Relaxed crystal structures

NaCaMnO4 (Pnma), relaxed in r2SCAN+U:
{"group": "Pnma", "cell": {"a": 11.42, "b": 6.607, "c": 5.208}, "sites": [["Na", "4a", 0, 0, 0], ["Ca", "4c", 0.2801, 0.25, 0.9941], ["Mn", "4c", 0.097, 0.25, 0.4281], ["O", "4c", 0.1035, 0.25, 0.749], ["O", "4c", 0.46, 0.25, 0.192], ["O", "8d", 0.1675, 0.0506, 0.2877]]}

Ba3Fe2O6 (R-3), relaxed in r2SCAN+U:
{"group": "R-3", "cell": {"a": 11.929, "c": 14.817}, "sites": [["Ba", "3a", 0, 0, 0], ["Ba", "6c", 0, 0, 0.2542], ["Ba", "9e", 0.5, 0, 0], ["Ba", "9d", 0.5, 0, 0.5], ["Fe", "18f", 0.3097, 0.1536, 0.4383], ["O", "18f", 0.2647, 0.2546, 0.5108], ["O", "18f", 0.4857, 0.2343, 0.4636], ["O", "18f", 0.231, 0.1304, 0.3257]]}

Ba3Fe2O6 (R-3c), relaxed in r2SCAN+U:
{"group": "R-3c", "cell": {"a": 11.946, "c": 29.513}, "sites": [["Ba", "6a", 0, 0, 0.25], ["Ba", "12c", 0, 0, 0.122], ["Ba", "18d", 0.5, 0, 0], ["Ba", "18e", 0.4891, 0, 0.25], ["Fe", "36f", 0.0246, 0.5131, 0.6362], ["O", "36f", 0.0165, 0.2661, 0.0101], ["O", "36f", 0.0807, 0.1817, 0.6847], ["O", "36f", 0.0871, 0.2335, 0.9132]]}
